Relaxed surfaces of Lu6Ni2Sn (Immm)

Miller indices refer to the conventional cell with roughly a = 8.9 Å, b = 9.2 Å, c = 9.6 Å. A slab's termination, or an adsorbate's site, needn't be the most stable one. Unless it was free, the lattice is the bulk crystal's, which may come from another functional.

A (100) slab (36 Lu, 12 Ni and 6 Sn atoms), relaxed in PBEsol:
54
Lattice="9.2394 0 0 0 9.7829 0 0 0 27.9975" pbc="T T F"
Lu 4.62 3.216 7.921
Lu 4.62 6.567 7.921
Lu 2.896 0 7.957
Lu 6.344 0 7.957
Sn 0 4.891 8.916
Sn 0 0 9.459
Ni 4.62 1.264 9.469
Ni 4.62 8.518 9.469
Lu 1.8 2.634 9.606
Lu 7.44 2.634 9.606
Ni 3.264 4.891 9.559
Ni 5.975 4.891 9.559
Lu 1.8 7.149 9.606
Lu 7.44 7.149 9.606
Lu 4.62 3.195 11.268
Lu 4.62 6.588 11.268
Lu 2.914 0 11.39
Lu 6.326 0 11.39
Lu 1.648 4.891 12.067
Lu 7.591 4.891 12.067
Lu 0 1.713 12.304
Lu 0 8.069 12.304
Ni 1.431 0 13.999
Sn 4.62 0 13.999
Ni 7.809 0 13.999
Lu 2.717 2.321 13.999
Lu 6.522 2.321 13.999
Ni 0 3.699 13.999
Sn 4.62 4.891 13.999
Ni 0 6.084 13.999
Lu 2.717 7.462 13.999
Lu 6.522 7.462 13.999
Lu 0 1.713 15.693
Lu 0 8.069 15.693
Lu 1.648 4.891 15.931
Lu 7.591 4.891 15.931
Lu 2.914 0 16.607
Lu 6.326 0 16.607
Lu 4.62 3.195 16.73
Lu 4.62 6.588 16.73
Lu 1.8 2.634 18.392
Lu 7.44 2.634 18.392
Ni 3.264 4.891 18.438
Ni 5.975 4.891 18.438
Lu 1.8 7.149 18.392
Lu 7.44 7.149 18.392
Sn 0 0 18.539
Ni 4.62 1.264 18.529
Ni 4.62 8.518 18.529
Sn 0 4.891 19.082
Lu 2.896 0 20.04
Lu 6.344 0 20.04
Lu 4.62 3.216 20.077
Lu 4.62 6.567 20.077

A (110) slab (48 Lu, 16 Ni and 8 Sn atoms), relaxed in PBEsol:
72
Lattice="9.7829 0 0 0 12.8905 0 0 0 28.1256" pbc="T T F"
Sn 4.891 9.13 7.603
Sn 0 10.086 7.898
Lu 0 0.192 8.545
Lu 4.891 6.316 8.532
Lu 2.88 11.089 8.79
Lu 6.903 11.089 8.79
Lu 1.957 4.585 9.096
Lu 7.826 4.585 9.096
Lu 1.733 7.931 9.423
Lu 8.05 7.931 9.423
Lu 3.187 1.476 9.629
Lu 6.596 1.476 9.629
Ni 4.891 12.299 10.082
Ni 0 5.869 10.196
Lu 4.891 9.053 10.636
Ni 3.586 6.515 10.777
Ni 6.197 6.515 10.777
Ni 1.269 0.272 10.868
Ni 8.514 0.272 10.868
Lu 0 2.646 10.872
Lu 0 10.583 10.901
Lu 4.891 4.067 11.028
Ni 4.891 1.232 11.826
Ni 0 7.714 11.792
Lu 3.167 11.832 12.056
Lu 6.616 11.832 12.056
Lu 1.721 5.381 12.188
Lu 8.062 5.381 12.188
Lu 2.298 8.541 12.637
Lu 7.485 8.541 12.637
Lu 2.614 2.125 12.786
Lu 7.169 2.125 12.786
Lu 4.891 6.498 13.334
Lu 0 0.093 13.361
Sn 0 9.909 13.954
Sn 4.891 9.907 13.981
Sn 0 3.515 14.145
Sn 4.891 3.513 14.172
Lu 4.891 0.439 14.765
Lu 0 6.924 14.792
Lu 2.278 11.297 15.339
Lu 7.505 11.297 15.339
Lu 2.593 4.881 15.489
Lu 7.19 4.881 15.489
Lu 3.17 8.041 15.937
Lu 6.613 8.041 15.937
Lu 1.725 1.59 16.069
Lu 8.058 1.59 16.069
Ni 4.891 5.708 16.334
Ni 0 12.19 16.3
Lu 0 9.355 17.098
Lu 4.891 2.839 17.225
Ni 3.622 0.259 17.257
Ni 6.161 0.259 17.257
Ni 1.305 6.907 17.349
Ni 8.478 6.907 17.349
Lu 4.891 10.776 17.253
Lu 0 4.369 17.489
Ni 4.891 7.553 17.929
Ni 0 1.123 18.044
Lu 1.704 11.946 18.497
Lu 8.079 11.946 18.497
Lu 3.159 5.491 18.703
Lu 6.624 5.491 18.703
Lu 2.935 8.837 19.029
Lu 6.848 8.837 19.029
Lu 2.011 2.333 19.335
Lu 7.772 2.333 19.335
Lu 4.891 0.34 19.58
Lu 0 7.106 19.594
Sn 4.891 3.335 20.228
Sn 0 4.292 20.523

A (011) slab (48 Lu, 16 Ni and 8 Sn atoms), relaxed in PBEsol:
72
Lattice="8.0912 0 0 -1.8948 14.9491 0 0 0 28.6743" pbc="T T F"
Sn 0.387 0.265 7.872
Lu 2.959 2.006 7.962
Lu 6.111 9.487 8.053
Lu -0.156 3.192 8.782
Lu 6.005 6.051 8.836
Lu 2.893 10.709 8.845
Lu 0.976 13.591 8.812
Ni 5.032 3.378 8.926
Ni 0.022 10.81 8.966
Lu 5.773 0.679 9.601
Lu 5.911 12.567 9.612
Lu 2.832 4.984 9.701
Lu 0.698 8.155 9.694
Ni -0.042 5.381 10.276
Ni 3.057 12.854 10.276
Lu 3.944 8.045 10.748
Lu 0.834 0.565 10.825
Sn 3.376 2.211 10.915
Sn 6.467 9.762 10.984
Lu 5.863 3.889 11.235
Lu 0.859 11.408 11.246
Ni 1.564 6.455 11.687
Ni 4.62 13.891 11.759
Lu 0.923 3.715 12.21
Lu 6.866 6.906 12.205
Lu 4.02 11.189 12.219
Lu 1.905 14.378 12.229
Lu 6.718 1.182 13.149
Lu 3.672 5.778 13.135
Lu 1.744 8.661 13.136
Lu -1.321 13.223 13.146
Ni 4.528 8.423 13.339
Ni 1.397 0.943 13.408
Lu 3.555 2.395 13.926
Lu 6.672 9.849 13.969
Sn 6.225 4.169 14.327
Sn 1.249 11.634 14.347
Lu 0.802 5.954 14.705
Lu 3.919 13.407 14.748
Ni 2.946 7.38 15.335
Ni 6.077 14.86 15.266
Lu 0.704 2.58 15.528
Lu 5.73 7.142 15.538
Lu 3.803 10.025 15.539
Lu 0.756 14.621 15.525
Lu 5.569 1.425 16.446
Lu 3.454 4.614 16.455
Lu 0.608 8.896 16.47
Lu 6.551 12.088 16.464
Ni 2.854 1.912 16.915
Ni 5.91 9.348 16.987
Lu 6.615 4.395 17.428
Lu 1.611 11.914 17.439
Sn 1.007 6.04 17.691
Lu 0.444 0.288 17.85
Sn 4.099 13.592 17.759
Lu 3.53 7.758 17.926
Ni 4.418 2.949 18.398
Ni -0.575 10.421 18.399
Lu 6.776 7.648 18.981
Lu 4.642 10.818 18.973
Lu 3.596 0.175 19.074
Lu 1.563 3.235 19.062
Ni 7.453 4.993 19.708
Ni 2.442 12.425 19.748
Lu 4.581 5.094 19.829
Lu 1.469 9.751 19.838
Lu 6.498 2.212 19.862
Lu -0.461 12.611 19.892
Lu 1.363 6.315 20.621
Lu 4.515 13.796 20.713
Sn 0.891 0.589 20.803

A (101) slab (48 Lu, 16 Ni and 8 Sn atoms), relaxed in PBEsol:
72
Lattice="8.0912 0 0 2.4593 15.1707 0 0 0 28.478" pbc="T T F"
Sn 7.868 5.795 7.806
Ni 4.414 2.506 8.581
Lu 2.162 4.11 8.643
Ni 9.662 10.221 8.568
Lu 7.398 11.749 8.567
Lu 2.304 7.474 9.149
Lu 2.165 0.865 9.245
Lu 7.197 2.783 9.153
Lu 5.2 5.315 9.189
Lu 7.312 8.473 9.174
Lu 4.29 10.28 9.224
Lu 2.341 12.9 9.245
Lu 7.748 15.128 9.228
Sn 4.894 7.785 10.846
Ni 6.589 10.533 10.806
Ni 8.273 12.886 10.824
Lu 5.412 13.121 10.849
Sn 7.806 0.279 10.879
Ni 1.36 2.821 10.875
Ni 3.065 5.344 10.861
Lu 8.215 5.535 10.873
Lu 4.205 2.738 11.043
Lu 9.402 10.304 11.026
Lu 7.348 2.786 12.524
Lu 2.387 7.335 12.506
Lu 4.505 10.354 12.5
Lu 7.71 14.908 12.518
Lu 7.235 8.285 12.834
Lu 2.504 13.067 12.848
Lu 2.021 0.697 12.869
Lu 5.302 5.475 12.854
Lu 2.101 4.178 13.297
Lu 7.342 11.762 13.298
Ni 5.23 13.247 13.431
Ni 8.043 5.657 13.459
Sn 4.689 2.377 14.248
Sn 1.843 9.962 14.23
Ni 6.58 6.682 15.019
Ni 3.76 14.263 15.047
Lu 7.28 0.577 15.18
Lu 4.43 8.161 15.181
Lu 7.387 4.054 15.644
Lu 1.229 6.864 15.624
Lu 4.51 11.642 15.609
Lu 6.486 14.442 15.63
Lu 2.026 1.984 15.978
Lu 4.145 5.004 15.972
Lu 7.275 9.553 15.954
Lu 9.372 12.602 15.96
Lu 2.326 9.6 17.435
Lu 5.221 2.035 17.452
Sn 1.637 4.554 17.632
Lu 6.407 6.804 17.605
Ni 3.466 6.995 17.617
Ni 5.171 9.518 17.603
Sn 6.817 12.06 17.599
Lu 3.578 14.388 17.629
Ni 8.033 1.806 17.672
Ni 8.808 14.623 17.654
Lu 4.367 11.474 19.233
Lu 6.649 14.609 19.233
Lu 2.241 2.059 19.254
Lu 7.31 3.866 19.304
Lu 4.227 4.865 19.329
Lu 1.331 7.024 19.289
Lu 7.426 9.556 19.325
Lu 9.334 12.382 19.25
Lu 4.369 8.229 19.835
Lu 7.224 0.59 19.911
Ni 4.96 2.118 19.91
Ni 2.117 9.833 19.897
Sn 6.754 6.544 20.672
